Relaxed crystal structures

MnGa6 (P21/m), relaxed in r2SCAN:
{"group": "P2_1/m", "cell": {"a": 4.942, "b": 8.391, "c": 6.123, "beta": 105.05}, "sites": [["Mn", "2e", 0.0374, 0.25, 0.1061], ["Ga", "2e", 0.5295, 0.25, 0.0957], ["Ga", "2e", 0.7409, 0.25, 0.6976], ["Ga", "4f", 0.1592, 0.0267, 0.8482], ["Ga", "4f", 0.2823, 0.0911, 0.4661]]}

Li2CuGa4 (P4/mmm), relaxed in r2SCAN:
{"group": "P4/mmm", "cell": {"a": 2.727, "c": 14.395}, "sites": [["Cu", "1a", 0, 0, 0], ["Ga", "2h", 0.5, 0.5, 0.1243], ["Li", "2g", 0, 0, 0.2674], ["Ga", "2h", 0.5, 0.5, 0.4113]]}

Li2Nb3Ga7O2 (Pmma), relaxed in r2SCAN:
{"group": "Pmma", "cell": {"a": 3.849, "b": 3.853, "c": 26.213}, "sites": [["Nb", "2e", 0.25, 0, 0.0463], ["Ga", "2f", 0.25, 0.5, 0.964], ["Ga", "2e", 0.25, 0, 0.8703], ["Ga", "2f", 0.25, 0.5, 0.1301], ["Nb", "2f", 0.25, 0.5, 0.7893], ["Ga", "2e", 0.25, 0, 0.2248], ["Nb", "2e", 0.25, 0, 0.6872], ["Ga", "2f", 0.25, 0.5, 0.2915], ["Ga", "2e", 0.25, 0, 0.3854], ["Ga", "2f", 0.25, 0.5, 0.6144], ["O", "2e", 0.25, 0, 0.4536], ["O", "2f", 0.25, 0.5, 0.5463], ["Li", "2e", 0.25, 0, 0.531], ["Li", "2f", 0.25, 0.5, 0.4705]]}

Li2Nb3Ga7O2 (P2/c), no spin, relaxed in r2SCAN:
{"group": "P2/c", "cell": {"a": 3.829, "b": 26.099, "c": 3.813, "beta": 91.27}, "sites": [["Li", "4g", 0.2508, 0.0279, 0.4976], ["Nb", "2e", 0, 0.1829, 0.25], ["Nb", "2e", 0, 0.5469, 0.25], ["Nb", "2f", 0.5, 0.2876, 0.25], ["Ga", "2e", 0, 0.3691, 0.25], ["Ga", "2e", 0, 0.727, 0.25], ["Ga", "2e", 0, 0.8916, 0.25], ["Ga", "2f", 0.5, 0.1082, 0.25], ["Ga", "2f", 0.5, 0.4638, 0.25], ["Ga", "2f", 0.5, 0.6314, 0.25], ["Ga", "2f", 0.5, 0.7937, 0.25], ["O", "4g", 0.2572, 0.0496, 0.9924]]}

Mg2Nb11Ga39O4 (Cmmm), relaxed in r2SCAN:
{"group": "Cmmm", "cell": {"a": 117.761, "b": 3.851, "c": 3.807}, "sites": [["Nb", "2a", 0, 0, 0], ["Ga", "2c", 0.5, 0, 0.5], ["Ga", "4g", 0.4815, 0, 0], ["Ga", "4h", 0.0185, 0, 0.5], ["Nb", "4h", 0.463, 0, 0.5], ["Ga", "4g", 0.0374, 0, 0], ["Ga", "4g", 0.4448, 0, 0], ["Ga", "4h", 0.0566, 0, 0.5], ["Ga", "4g", 0.0751, 0, 0], ["Ga", "4h", 0.4231, 0, 0.5], ["Nb", "4g", 0.4048, 0, 0], ["Ga", "4h", 0.0943, 0, 0.5], ["Ga", "4g", 0.1134, 0, 0], ["Ga", "4h", 0.3865, 0, 0.5], ["Nb", "4h", 0.1323, 0, 0.5], ["Ga", "4g", 0.3684, 0, 0], ["Ga", "4g", 0.1504, 0, 0], ["Ga", "4h", 0.3496, 0, 0.5], ["Nb", "4g", 0.3307, 0, 0], ["Ga", "4h", 0.1685, 0, 0.5], ["Ga", "4g", 0.1873, 0, 0], ["Ga", "4h", 0.3127, 0, 0.5], ["Nb", "4h", 0.2064, 0, 0.5], ["Ga", "4g", 0.2941, 0, 0], ["Ga", "4g", 0.2226, 0, 0], ["Ga", "4h", 0.2758, 0, 0.5], ["O", "4g", 0.2376, 0, 0], ["O", "4h", 0.2602, 0, 0.5], ["Mg", "4h", 0.2427, 0, 0.5]]}

CaNbGa4S (P4/nmm), relaxed in r2SCAN:
{"group": "P4/nmm", "origin": 2, "cell": {"a": 3.819, "c": 17.852}, "sites": [["Ca", "2c", 0.25, 0.25, 0.4183], ["Nb", "2c", 0.25, 0.25, 0.8784], ["Ga", "2a", 0.75, 0.25, 0], ["Ga", "2c", 0.25, 0.25, 0.1268], ["Ga", "4f", 0.75, 0.25, 0.2466], ["S", "2c", 0.25, 0.25, 0.5798]]}

BaTi10Ga26O5 (I4/mmm), relaxed in r2SCAN:
{"group": "I4/mmm", "cell": {"a": 3.828, "c": 85.753}, "sites": [["Ba", "2a", 0, 0, 0], ["Ti", "4e", 0, 0, 0.0725], ["Ti", "4e", 0, 0, 0.1742], ["Ti", "4e", 0, 0, 0.2752], ["Ti", "4e", 0, 0, 0.3764], ["Ti", "4e", 0, 0, 0.4762], ["Ga", "4d", 0, 0.5, 0.25], ["Ga", "4e", 0, 0, 0.1248], ["Ga", "4e", 0, 0, 0.2248], ["Ga", "4e", 0, 0, 0.3254], ["Ga", "4e", 0, 0, 0.424], ["Ga", "8g", 0, 0.5, 0.0496], ["Ga", "8g", 0, 0.5, 0.0989], ["Ga", "8g", 0, 0.5, 0.1492], ["Ga", "8g", 0, 0.5, 0.1996], ["O", "2b", 0, 0, 0.5], ["O", "8g", 0, 0.5, 0.0246]]}

KTi9NbGa26O5 (I4mm), relaxed in r2SCAN:
{"group": "I4mm", "cell": {"a": 3.809, "c": 85.833}, "sites": [["K", "2a", 0, 0, -0.0006], ["Nb", "2a", 0, 0, 0.0715], ["Ti", "2a", 0, 0, 0.1739], ["Ti", "2a", 0, 0, 0.2752], ["Ti", "2a", 0, 0, 0.3765], ["Ti", "2a", 0, 0, 0.9277], ["Ti", "2a", 0, 0, 0.8258], ["Ti", "2a", 0, 0, 0.7246], ["Ti", "2a", 0, 0, 0.6232], ["Ti", "2a", 0, 0, 0.4773], ["Ti", "2a", 0, 0, 0.5216], ["Ga", "2a", 0, 0, 0.125], ["Ga", "2a", 0, 0, 0.2248], ["Ga", "2a", 0, 0, 0.3254], ["Ga", "2a", 0, 0, 0.4246], ["Ga", "2a", 0, 0, 0.8756], ["Ga", "2a", 0, 0, 0.7751], ["Ga", "2a", 0, 0, 0.6746], ["Ga", "2a", 0, 0, 0.5757], ["Ga", "4b", 0, 0.5, 0.0484], ["Ga", "4b", 0, 0.5, 0.099], ["Ga", "4b", 0, 0.5, 0.1489], ["Ga", "4b", 0, 0.5, 0.1994], ["Ga", "4b", 0, 0.5, 0.2499], ["Ga", "4b", 0, 0.5, 0.3004], ["Ga", "4b", 0, 0.5, 0.3509], ["Ga", "4b", 0, 0.5, 0.4014], ["Ga", "4b", 0, 0.5, 0.4507], ["O", "2a", 0, 0, 0.4998], ["O", "4b", 0, 0.5, 0.025], ["O", "4b", 0, 0.5, 0.4745]]}

BaTi8NbGa26AlO5 (I4mm), relaxed in r2SCAN:
{"group": "I4mm", "cell": {"a": 3.814, "c": 85.586}, "sites": [["Ba", "2a", 0, 0, 0.9977], ["Nb", "2a", 0, 0, 0.0709], ["Ti", "2a", 0, 0, 0.1736], ["Ti", "2a", 0, 0, 0.2752], ["Ti", "2a", 0, 0, 0.3767], ["Ti", "2a", 0, 0, 0.9279], ["Ti", "2a", 0, 0, 0.8259], ["Ti", "2a", 0, 0, 0.7244], ["Ti", "2a", 0, 0, 0.6227], ["Al", "2a", 0, 0, 0.4768], ["Ti", "2a", 0, 0, 0.522], ["Ga", "2a", 0, 0, 0.1249], ["Ga", "2a", 0, 0, 0.2247], ["Ga", "2a", 0, 0, 0.3255], ["Ga", "2a", 0, 0, 0.4252], ["Ga", "2a", 0, 0, 0.8758], ["Ga", "2a", 0, 0, 0.7751], ["Ga", "2a", 0, 0, 0.6745], ["Ga", "2a", 0, 0, 0.5757], ["Ga", "4b", 0, 0.5, 0.048], ["Ga", "4b", 0, 0.5, 0.0988], ["Ga", "4b", 0, 0.5, 0.1487], ["Ga", "4b", 0, 0.5, 0.1993], ["Ga", "4b", 0, 0.5, 0.2499], ["Ga", "4b", 0, 0.5, 0.3004], ["Ga", "4b", 0, 0.5, 0.351], ["Ga", "4b", 0, 0.5, 0.4015], ["Ga", "4b", 0, 0.5, 0.4508], ["O", "2a", 0, 0, 0.4986], ["O", "4b", 0, 0.5, 0.0235], ["O", "4b", 0, 0.5, 0.4744]]}

SrTi8NbGa26AlO5 (I4mm), relaxed in r2SCAN:
{"group": "I4mm", "cell": {"a": 3.798, "c": 85.529}, "sites": [["Sr", "2a", 0, 0, 0.9967], ["Nb", "2a", 0, 0, 0.0704], ["Ti", "2a", 0, 0, 0.1734], ["Ti", "2a", 0, 0, 0.2752], ["Ti", "2a", 0, 0, 0.377], ["Ti", "2a", 0, 0, 0.9283], ["Ti", "2a", 0, 0, 0.8261], ["Ti", "2a", 0, 0, 0.7244], ["Ti", "2a", 0, 0, 0.6224], ["Al", "2a", 0, 0, 0.4771], ["Ti", "2a", 0, 0, 0.521], ["Ga", "2a", 0, 0, 0.1245], ["Ga", "2a", 0, 0, 0.2246], ["Ga", "2a", 0, 0, 0.3257], ["Ga", "2a", 0, 0, 0.4257], ["Ga", "2a", 0, 0, 0.8762], ["Ga", "2a", 0, 0, 0.7752], ["Ga", "2a", 0, 0, 0.6743], ["Ga", "2a", 0, 0, 0.5751], ["Ga", "4b", 0, 0.5, 0.0474], ["Ga", "4b", 0, 0.5, 0.0983], ["Ga", "4b", 0, 0.5, 0.1484], ["Ga", "4b", 0, 0.5, 0.1991], ["Ga", "4b", 0, 0.5, 0.2498], ["Ga", "4b", 0, 0.5, 0.3006], ["Ga", "4b", 0, 0.5, 0.3513], ["Ga", "4b", 0, 0.5, 0.402], ["Ga", "4b", 0, 0.5, 0.4516], ["O", "2a", 0, 0, 0.4987], ["O", "4b", 0, 0.5, 0.0228], ["O", "4b", 0, 0.5, 0.4757]]}

BaTi8NbGa26AlO5 (Amm2), relaxed in r2SCAN:
{"group": "Amm2", "cell": {"a": 3.781, "b": 3.781, "c": 89.604}, "sites": [["Ga", "2b", 0.5, 0, -0.0004], ["Ga", "2a", 0, 0, 0.5], ["Ga", "2b", 0.5, 0, 0.0483], ["Ga", "2a", 0, 0, 0.5483], ["Ga", "2b", 0.5, 0, 0.097], ["Ga", "2a", 0, 0, 0.597], ["Ga", "2b", 0.5, 0, 0.1456], ["Ga", "2a", 0, 0, 0.6456], ["Ga", "2b", 0.5, 0, 0.1942], ["Ga", "2a", 0, 0, 0.6942], ["Ga", "2b", 0.5, 0, 0.2427], ["Ga", "2a", 0, 0, 0.7427], ["Ga", "2b", 0.5, 0, 0.2912], ["Ga", "2a", 0, 0, 0.7912], ["Ga", "2b", 0.5, 0, 0.3389], ["Ga", "2a", 0, 0, 0.8389], ["Ga", "2b", 0.5, 0, 0.3872], ["Ga", "2a", 0, 0, 0.8878], ["Ti", "2a", 0, 0, 0.0243], ["Ti", "2a", 0, 0, 0.1213], ["Ti", "2a", 0, 0, 0.2186], ["Ti", "2a", 0, 0, 0.3161], ["Ga", "2a", 0, 0, 0.0727], ["Ga", "2a", 0, 0, 0.1698], ["Ga", "2a", 0, 0, 0.2664], ["Ga", "2a", 0, 0, 0.3616], ["Ti", "2b", 0.5, 0, 0.5727], ["Ti", "2b", 0.5, 0, 0.6699], ["Ti", "2b", 0.5, 0, 0.7673], ["Nb", "2b", 0.5, 0, 0.8662], ["Ga", "2b", 0.5, 0, 0.5231], ["Ga", "2b", 0.5, 0, 0.6213], ["Ga", "2b", 0.5, 0, 0.7182], ["Ga", "2b", 0.5, 0, 0.8142], ["O", "2b", 0.5, 0, 0.4078], ["Al", "2b", 0.5, 0, 0.9131], ["O", "2a", 0, 0, 0.9092], ["O", "2b", 0.5, 0, 0.933], ["Ti", "2a", 0, 0, 0.9389], ["O", "2a", 0, 0, 0.4392], ["O", "2a", 0, 0, 0.9593], ["Ba", "2b", 0.5, 0, 0.4636]]}
